Relaxed surfaces of BaPtSb (P213)

Miller indices refer to the conventional cell with roughly a = 7.1 Å. A slab's termination, or an adsorbate's site, needn't be the most stable one. Unless it was free, the lattice is the bulk crystal's, which may come from another functional.

A (110) slab with H added as an adsorbate (8 Ba, 1 H, 8 Pt and 8 Sb atoms), relaxed in RPBE with the first 13 atoms held:
25
Lattice="7.2288 0 0 0 10.2231 0 0 0 25.9545" pbc="T T F"
Ba 6.076 8.043 7.176
Sb 2.492 6.783 7.538
Ba 4.691 3.572 7.981
Pt 6.599 0.954 8.543
Sb 1.313 2.663 8.527
Pt 0.711 5.239 8.708
Pt 4.17 7.499 9.487
Sb 4.67 10.104 9.853
Ba 1.18 9.12 10.274
Sb 6.011 5.797 10.405
Pt 2.905 1.794 10.461
Ba 2.564 5.171 11.524
Ba 6.179 2.497 11.931
Sb 2.356 1.882 13.05
Pt 6.543 5.93 12.977
Ba 4.786 8.773 13.245
Sb 1.156 7.713 13.656
Pt 0.582 0.069 13.919
Pt 4.343 2.474 14.677
Sb 4.741 5.067 14.7
Pt 2.929 6.823 15.38
Ba 0.959 4.191 15.47
Sb 6.157 0.953 15.847
Ba 2.468 10.038 16.356
H 2.771 7.315 16.942

A (110) slab with H added as an adsorbate (8 Ba, 1 H, 8 Pt and 8 Sb atoms), relaxed in RPBE with the first 13 atoms held:
25
Lattice="7.2288 0 0 0 10.2231 0 0 0 25.9545" pbc="T T F"
Ba 6.076 8.043 7.176
Sb 2.492 6.783 7.538
Ba 4.691 3.572 7.981
Pt 6.599 0.954 8.543
Sb 1.313 2.663 8.527
Pt 0.711 5.239 8.708
Pt 4.17 7.499 9.487
Sb 4.67 10.104 9.853
Ba 1.18 9.12 10.274
Sb 6.011 5.797 10.405
Pt 2.905 1.794 10.461
Ba 2.564 5.171 11.524
Ba 6.179 2.497 11.931
Pt 6.488 5.859 12.991
Sb 2.492 1.873 13.06
Ba 4.749 8.791 13.176
Sb 1.005 7.744 13.642
Pt 0.656 0.128 13.806
Pt 3.009 6.677 14.838
Sb 4.926 4.948 14.922
Pt 4.139 2.386 15.093
Ba 1.098 4.09 15.522
Sb 6.211 0.871 15.738
Ba 2.419 9.951 16.339
H 3.115 2.414 16.456

A (110) slab with CO added as an adsorbate (8 Ba, 1 C, 1 O, 8 Pt and 8 Sb atoms), relaxed in RPBE with the first 13 atoms held:
26
Lattice="7.2288 0 0 0 10.2231 0 0 0 25.9545" pbc="T T F"
Ba 6.076 8.043 7.176
Sb 2.492 6.783 7.538
Ba 4.691 3.572 7.981
Pt 6.599 0.954 8.543
Sb 1.313 2.663 8.527
Pt 0.711 5.239 8.708
Pt 4.17 7.499 9.487
Sb 4.67 10.104 9.853
Ba 1.18 9.12 10.274
Sb 6.011 5.797 10.405
Pt 2.905 1.794 10.461
Ba 2.564 5.171 11.524
Ba 6.179 2.497 11.931
Sb 2.336 1.891 13.045
Pt 6.498 5.956 12.991
Ba 4.807 8.814 13.242
Sb 1.209 7.703 13.653
Pt 0.575 0.075 13.958
Pt 4.337 2.455 14.668
Sb 4.661 5.058 14.653
Ba 0.783 4.106 15.448
Pt 2.869 6.83 15.571
Sb 6.122 0.936 15.869
Ba 2.422 10.167 16.364
C 3.038 7.124 17.404
O 3.096 7.286 18.574

A (110) slab (8 Ba, 8 Pt and 8 Sb atoms), relaxed in RPBE with the first 13 atoms held:
24
Lattice="7.2288 0 0 0 10.2231 0 0 0 25.9545" pbc="T T F"
Ba 6.076 8.043 7.176
Sb 2.492 6.783 7.538
Ba 4.691 3.572 7.981
Pt 6.599 0.954 8.543
Sb 1.313 2.663 8.527
Pt 0.711 5.239 8.708
Pt 4.17 7.499 9.487
Sb 4.67 10.104 9.853
Ba 1.18 9.12 10.274
Sb 6.011 5.797 10.405
Pt 2.905 1.794 10.461
Ba 2.564 5.171 11.524
Ba 6.179 2.497 11.931
Sb 2.401 1.873 13.05
Pt 6.496 5.876 12.993
Ba 4.763 8.792 13.193
Sb 1.038 7.785 13.606
Pt 0.559 0.173 13.945
Pt 4.324 2.453 14.745
Sb 4.905 5.025 14.93
Pt 2.964 6.736 14.939
Ba 1.058 4.104 15.465
Sb 6.103 0.891 15.893
Ba 2.441 9.871 16.291
